Relaxed surfaces of Pb2Se5 (P1)

Miller indices refer to the conventional cell with roughly a = 5.3 Å, b = 6.2 Å, c = 6.5 Å, alpha = 94.2°, beta = 96.9°, gamma = 102.5°. A slab's termination, or an adsorbate's site, needn't be the most stable one. Unless it was free, the lattice is the bulk crystal's, which may come from another functional.

A (1-11) slab (8 Pb and 20 Se atoms), relaxed in r2SCAN+rVV10 with the first 11 atoms held:
28
Lattice="6.8903 0 0 3.0785 7.6701 0 0 0 28.721" pbc="T T F"
Se 5.321 7.183 12.105
Se 4.741 3.238 12.202
Se 8.486 5.197 12.225
Se 6.013 1.609 13.388
Pb 2.08 2.137 13.781
Se 7.275 5.973 14.193
Pb 4.222 5.158 14.528
Se 8.226 4.452 15.764
Se 0.756 0.507 15.861
Se 4.501 2.466 15.884
Se 5.106 6.548 17.047
Pb 1.844 2.806 7.508
Se 6.168 2.468 8.463
Se 8.554 5.971 8.466
Se 2.422 0.235 8.642
Se 2.925 4.373 9.656
Pb 6.093 4.82 10.012
Pb 5.025 0.365 10.518
Se 1.142 0.882 10.53
Pb 8.044 7.033 17.459
Se 3.062 3.055 17.765
Pb 6.903 2.584 18.069
Se 6.728 5.308 19.504
Se 3.576 7.19 19.517
Se 4.44 1.369 19.771
Pb 3.915 4.354 20.245
Se 7.983 3.651 20.621
Se 5.863 0.134 21.213
